Relaxed surfaces of RhSnSbO6 (P42nm)

Miller indices refer to the conventional cell with roughly a = 4.7 Å, c = 9.4 Å. A slab's termination, or an adsorbate's site, needn't be the most stable one. Unless it was free, the lattice is the bulk crystal's, which may come from another functional.

A (110) slab (48 O, 8 Rh, 8 Sb and 8 Sn atoms), relaxed in r2SCAN:
72
Lattice="6.6087 0 0 0 9.451 0 0 0 26.8592" pbc="T T F"
O 0 0.065 7.122
O 0 3.164 7.185
O 0 6.224 7.194
Sb 0 1.581 8.319
Sn 0 7.882 8.304
O 2.052 1.566 8.358
O 4.557 1.566 8.358
Rh 0 4.726 8.427
O 2.033 4.733 8.437
O 4.575 4.733 8.437
O 2.083 7.849 8.424
O 4.525 7.849 8.424
Rh 3.304 9.432 8.517
Sn 3.304 3.125 8.586
Sb 3.304 6.287 8.602
O 0 0.04 9.693
O 0 3.064 9.7
O 0 6.339 9.76
O 3.304 0.041 10.497
O 3.304 6.292 10.534
O 3.304 3.127 10.581
Rh 0 0.004 11.71
Sn 0 3.145 11.712
Sb 0 6.3 11.719
O 1.316 1.565 11.769
Sb 3.304 1.573 11.831
O 5.293 1.565 11.769
Rh 3.304 4.727 11.836
O 1.277 4.763 11.778
O 5.331 4.763 11.778
O 1.26 7.856 11.767
Sn 3.304 7.883 11.843
O 5.349 7.856 11.767
O 3.304 0.045 13.077
O 3.304 3.119 13.074
O 3.304 6.299 13.123
O 0 6.299 13.736
O 0 0.045 13.782
O 0 3.119 13.785
Sb 0 1.573 15.029
Rh 0 4.727 15.023
Sn 0 7.883 15.016
Rh 3.304 0.004 15.149
O 1.988 1.565 15.091
O 4.62 1.565 15.091
Sn 3.304 3.145 15.147
O 2.027 4.763 15.081
O 4.582 4.763 15.081
Sb 3.304 6.3 15.14
O 2.044 7.856 15.092
O 4.564 7.856 15.092
O 0 3.127 16.278
O 0 6.292 16.325
O 0 0.041 16.362
O 3.304 6.339 17.099
O 3.304 0.04 17.166
O 3.304 3.064 17.16
Sn 0 3.125 18.274
Sb 0 6.287 18.257
Rh 0 9.432 18.342
O 1.271 4.733 18.422
Rh 3.304 4.726 18.432
O 5.338 4.733 18.422
O 1.221 7.849 18.435
O 5.388 7.849 18.435
O 1.253 1.566 18.501
Sb 3.304 1.581 18.54
O 5.356 1.566 18.501
Sn 3.304 7.882 18.555
O 3.304 0.065 19.737
O 3.304 3.164 19.674
O 3.304 6.224 19.665

A (100) slab (36 O, 6 Rh, 6 Sb and 6 Sn atoms), relaxed in r2SCAN:
54
Lattice="4.673 0 0 0 9.451 0 0 0 27.8654" pbc="T T F"
O 0.748 1.517 7.121
O 0.757 4.808 7.054
O 0.812 7.862 7.179
Sn 0.105 3.143 8.045
Sb 0.131 6.303 8.123
Rh 0.004 9.436 8.109
O 3.675 1.601 8.95
O 3.703 4.752 8.905
O 3.726 7.792 8.94
O 1.375 0.03 9.538
O 1.437 3.148 9.576
O 1.426 6.278 9.572
Sb 2.347 1.581 10.405
Rh 2.38 4.721 10.434
Sn 2.367 7.873 10.442
O 3.258 0.047 11.298
O 3.255 3.113 11.305
O 3.308 6.29 11.349
O 0.954 1.569 11.845
O 0.951 4.762 11.895
O 0.919 7.844 11.892
Rh 0.023 0.001 12.757
Sn 0.026 3.15 12.762
Sb 0.029 6.289 12.776
O 3.806 7.844 13.638
O 3.771 1.57 13.67
O 3.788 4.759 13.673
O 1.452 0.033 14.193
O 1.469 3.119 14.227
O 1.434 6.296 14.195
Sb 2.366 1.564 15.09
Rh 2.359 4.727 15.108
Sn 2.363 7.875 15.104
O 3.287 0.037 15.97
O 3.256 3.118 15.974
O 3.291 6.294 16.021
O 0.972 1.564 16.516
O 0.922 4.773 16.567
O 0.919 7.838 16.561
Sn 0.03 3.147 17.423
Rh 0.044 9.446 17.432
Sb 0.01 6.306 17.46
O 3.762 1.552 18.293
O 3.711 4.755 18.327
O 3.774 7.874 18.289
O 1.389 3.067 18.925
O 1.339 6.327 18.916
O 1.367 0.026 18.961
Sb 2.467 1.578 19.742
Rh 2.34 4.711 19.756
Sn 2.441 7.869 19.821
O 3.149 3.137 20.687
O 3.084 6.242 20.744
O 3.094 0.082 20.811

A (210) slab (60 O, 10 Rh, 10 Sb and 10 Sn atoms), relaxed in r2SCAN with the first 36 atoms held:
90
Lattice="9.451 0 0 0 10.4492 0 0 0 25.3926" pbc="T T F"
Sb 1.566 1.045 10.717
Rh 4.726 1.045 10.717
Sn 7.874 1.045 10.717
O 1.569 2.943 11.35
O 4.761 2.97 11.358
O 7.844 2.994 11.367
O 0.036 7.718 11.597
O 3.119 7.71 11.621
O 6.294 7.727 11.57
Rh 0 4.18 11.762
Sn 3.148 4.18 11.762
Sb 6.292 4.18 11.762
O 0.036 0.642 11.927
O 3.119 0.65 11.902
O 6.294 0.633 11.953
O 1.569 5.416 12.174
O 4.761 5.39 12.165
O 7.844 5.365 12.157
Sb 1.566 7.314 12.807
Rh 4.726 7.314 12.807
Sn 7.874 7.314 12.807
O 1.569 9.213 13.44
O 4.761 9.239 13.448
O 7.844 9.264 13.456
O 0.036 3.538 13.687
O 3.119 3.53 13.711
O 6.294 3.547 13.66
Rh 0 0 13.852
Sn 3.148 0 13.852
Sb 6.292 0 13.852
O 0.036 6.911 14.017
O 3.119 6.919 13.992
O 6.294 6.902 14.043
O 7.844 1.186 14.247
O 1.569 1.236 14.264
O 4.761 1.21 14.255
O 4.79 0.996 6.949
O 1.518 0.947 7.055
O 7.836 0.916 7.131
O 0.061 5.664 7.388
O 3.175 5.707 7.48
O 6.194 5.781 7.534
Sn 3.131 2.011 7.582
Sb 6.298 2.008 7.641
Rh 9.434 2.051 7.581
O 7.797 3.3 7.837
O 1.582 3.33 7.851
O 4.755 3.338 7.926
Sb 1.575 5.225 8.507
Sn 7.891 5.238 8.512
Rh 4.721 5.239 8.634
O 1.545 7.221 9.182
O 7.93 7.191 9.297
O 4.684 7.055 9.397
O 3.129 1.429 9.532
O 6.282 1.436 9.504
O 0.032 1.468 9.473
Sn 3.122 8.324 9.721
Sb 6.293 8.269 9.685
Rh 9.439 8.367 9.717
O 0.046 4.812 9.826
O 3.071 4.78 9.813
O 6.335 4.803 9.883
O 4.725 9.587 9.939
O 1.575 9.629 9.999
O 7.832 9.554 10.036
Rh 4.718 3.149 14.922
Sb 1.573 3.099 14.981
Sn 7.887 3.101 14.979
O 4.68 5.054 15.406
O 7.926 5.124 15.493
O 1.556 5.067 15.622
O 6.307 9.804 15.72
O 3.057 9.736 15.755
O 0.025 9.831 15.775
Sb 6.309 6.232 15.917
Sn 3.131 6.283 15.886
Rh 9.448 6.293 15.913
O 0.06 2.737 16.14
O 3.148 2.78 16.106
O 6.205 2.844 16.104
O 7.881 7.432 16.45
O 4.696 7.495 16.49
O 1.568 7.417 16.576
Sb 1.565 9.342 17.042
Rh 4.685 9.414 16.967
Sn 7.849 9.382 17.067
O 3.125 9.273 18.199
O 6.213 9.317 18.188
O 0.055 9.327 18.257

A (111) slab (48 O, 8 Rh, 8 Sb and 8 Sn atoms), relaxed in r2SCAN with the first 28 atoms held:
72
Lattice="6.6087 0 0 3.3043 10.0119 0 0 0 26.4369" pbc="T T F"
O 3.304 3.33 11.008
Sb 3.304 8.219 11.336
O 5.306 8.221 11.337
O 7.912 8.221 11.337
O 6.609 3.1 11.667
Sn 6.609 9.712 11.859
O 3.304 6.353 12.035
O 2.029 1.223 12.391
O 4.58 1.223 12.391
Rh 6.609 1.189 12.379
O 6.609 6.104 12.747
Sb 3.304 2.667 12.896
O 3.304 9.272 13.029
O 2.055 4.133 13.408
O 4.554 4.133 13.408
Sn 6.609 4.161 13.418
O 6.609 9.006 13.788
Rh 3.304 5.65 13.939
O 6.609 2.24 14.127
O 4.607 7.131 14.456
Sb 6.609 7.128 14.456
O 8.61 7.131 14.456
O 3.304 2.009 14.786
Sn 3.304 8.621 14.978
O 6.609 5.262 15.154
O 1.275 0.132 15.51
Rh 3.304 0.099 15.498
O 5.333 0.132 15.51
O 4.84 6.872 6.765
O 8.377 6.872 6.765
Sn 6.609 6.251 7.416
O 3.304 1.268 7.522
Rh 3.304 7.806 7.615
O 6.609 4.367 7.901
O 4.59 9.359 8.037
O 8.627 9.359 8.037
Sb 6.609 9.472 8.249
O 3.304 4.121 8.557
Sn 6.609 0.762 8.797
O 6.609 7.569 8.953
Rh 3.304 2.313 9.235
O 1.274 2.284 9.257
O 5.335 2.284 9.257
O 3.304 7.243 9.552
Sb 6.609 3.784 9.753
O 3.304 0.368 9.949
Sn 3.304 5.231 10.226
O 5.362 5.261 10.292
O 7.855 5.261 10.292
O 6.609 0.065 10.662
Rh 6.609 6.76 10.836
O 3.304 5.086 15.884
Sb 6.609 1.549 16.096
O 6.609 8.183 16.135
O 1.245 3.061 16.487
Sn 3.304 3.149 16.513
O 5.363 3.061 16.487
O 3.304 7.853 16.909
O 3.304 1.179 17.218
Rh 6.609 4.483 17.16
Sb 3.304 5.954 17.749
O 5.342 5.982 17.671
O 7.875 5.982 17.671
O 6.609 0.863 17.93
Sn 6.609 7.505 17.999
O 3.304 4.107 18.289
Rh 3.304 8.963 18.5
O 5.342 8.977 18.677
O 7.876 8.977 18.677
O 6.609 3.848 18.805
Sb 3.304 0.495 19.026
O 3.304 7.113 19.292
